Relaxed crystal structures

LaMnNi4 (P6222), relaxed in r2SCAN:
{"group": "P6_222", "cell": {"a": 5.032, "c": 12.116}, "sites": [["La", "3a", 0, 0, 0], ["Mn", "3d", 0.5, 0, 0.5], ["Ni", "6i", 0.3417, 0.6834, 0], ["Ni", "6f", 0.5, 0, 0.1691]]}

WMnAl4 (P6422), relaxed in r2SCAN:
{"group": "P6_422", "cell": {"a": 4.801, "c": 13.463}, "sites": [["W", "3c", 0.5, 0, 0], ["Mn", "3d", 0.5, 0, 0.5], ["Al", "6i", 0.1702, 0.3404, 0], ["Al", "6j", 0.1721, 0.3442, 0.5]]}

ReMnAl4 (P6422), relaxed in r2SCAN:
{"group": "P6_422", "cell": {"a": 4.713, "c": 13.33}, "sites": [["Re", "3c", 0.5, 0, 0], ["Mn", "3d", 0.5, 0, 0.5], ["Al", "6i", 0.1702, 0.3404, 0], ["Al", "6j", 0.1666, 0.3332, 0.5]]}

WMnGa4 (P6422), relaxed in r2SCAN:
{"group": "P6_422", "cell": {"a": 4.871, "c": 13.242}, "sites": [["W", "3c", 0.5, 0, 0], ["Mn", "3d", 0.5, 0, 0.5], ["Ga", "6i", 0.1703, 0.3406, 0], ["Ga", "6j", 0.1755, 0.351, 0.5]]}

TiMnSb4 (I422), relaxed in r2SCAN:
{"group": "I422", "cell": {"a": 6.663, "c": 5.892}, "sites": [["Ti", "2a", 0, 0, 0], ["Mn", "2b", 0, 0, 0.5], ["Sb", "8j", 0.1545, 0.6545, 0.25]]}

MnCoSn4 (I422), relaxed in r2SCAN:
{"group": "I422", "cell": {"a": 6.594, "c": 5.365}, "sites": [["Co", "2a", 0, 0, 0], ["Mn", "2b", 0, 0, 0.5], ["Sn", "8j", 0.1616, 0.6616, 0.25]]}

VMnSb4 (I422), relaxed in r2SCAN:
{"group": "I422", "cell": {"a": 6.608, "c": 5.833}, "sites": [["V", "2a", 0, 0, 0], ["Mn", "2b", 0, 0, 0.5], ["Sb", "8j", 0.157, 0.657, 0.25]]}

TiMnB4 (P6/mmm), relaxed in r2SCAN:
{"group": "P6/mmm", "cell": {"a": 3.014, "c": 6.215}, "sites": [["Ti", "1a", 0, 0, 0], ["Mn", "1b", 0, 0, 0.5], ["B", "4h", "1/3", "2/3", 0.2557]]}

VMnB4 (P6/mmm), relaxed in r2SCAN:
{"group": "P6/mmm", "cell": {"a": 2.983, "c": 6.044}, "sites": [["V", "1a", 0, 0, 0], ["Mn", "1b", 0, 0, 0.5], ["B", "4h", "1/3", "2/3", 0.2501]]}

ScMnB4 (P6/mmm), relaxed in r2SCAN:
{"group": "P6/mmm", "cell": {"a": 3.061, "c": 6.512}, "sites": [["Sc", "1a", 0, 0, 0], ["Mn", "1b", 0, 0, 0.5], ["B", "4h", "1/3", "2/3", 0.2701]]}

VMnB4 (P6/mmm), relaxed in r2SCAN:
{"group": "P6/mmm", "cell": {"a": 5.161, "c": 6.192}, "sites": [["Mn", "1a", 0, 0, 0], ["V", "2c", "1/3", "2/3", 0], ["V", "1b", 0, 0, 0.5], ["Mn", "2d", "1/3", "2/3", 0.5], ["B", "12n", 0.3328, 0, 0.2494]]}

TiMnB4 (P6/mmm), relaxed in r2SCAN:
{"group": "P6/mmm", "cell": {"a": 5.207, "c": 6.405}, "sites": [["Mn", "1a", 0, 0, 0], ["Ti", "2c", "1/3", "2/3", 0], ["Ti", "1b", 0, 0, 0.5], ["Mn", "2d", "1/3", "2/3", 0.5], ["B", "12n", 0.3316, 0, 0.2509]]}

VMnB4 (P6/mmm), relaxed in r2SCAN:
{"group": "P6/mmm", "cell": {"a": 5.977, "c": 6.105}, "sites": [["Mn", "1a", 0, 0, 0], ["V", "3f", 0.5, 0, 0], ["V", "1b", 0, 0, 0.5], ["Mn", "3g", 0.5, 0, 0.5], ["B", "4h", "1/3", "2/3", 0.2461], ["B", "12o", 0.1665, 0.333, 0.2506]]}

TaMnB4 (P6/mmm), relaxed in r2SCAN:
{"group": "P6/mmm", "cell": {"a": 3.033, "c": 6.45}, "sites": [["Ta", "1a", 0, 0, 0], ["Mn", "1b", 0, 0, 0.5], ["B", "4h", "1/3", "2/3", 0.2609]]}

ReMnAl4 (P4/mmm), relaxed in r2SCAN:
{"group": "P4/mmm", "cell": {"a": 3.185, "c": 8.512}, "sites": [["Re", "1a", 0, 0, 0], ["Mn", "1d", 0.5, 0.5, 0.5], ["Al", "2g", 0, 0, 0.3337], ["Al", "2h", 0.5, 0.5, 0.1554]]}

VMnB4 (P6mm), relaxed in r2SCAN:
{"group": "P6mm", "cell": {"a": 5.177, "c": 12.149}, "sites": [["Mn", "1a", 0, 0, 0], ["Mn", "2b", "1/3", "2/3", -0.0002], ["V", "1a", 0, 0, 0.2483], ["Mn", "2b", "1/3", "2/3", 0.2481], ["Mn", "1a", 0, 0, 0.4995], ["V", "2b", "1/3", "2/3", 0.5033], ["V", "1a", 0, 0, 0.7515], ["V", "2b", "1/3", "2/3", 0.7505], ["B", "6d", 0.3325, 0, 0.1237], ["B", "6d", 0.3333, 0, 0.3751], ["B", "6d", 0.3327, 0, 0.6264], ["B", "6d", 0.3333, 0, 0.8752]]}
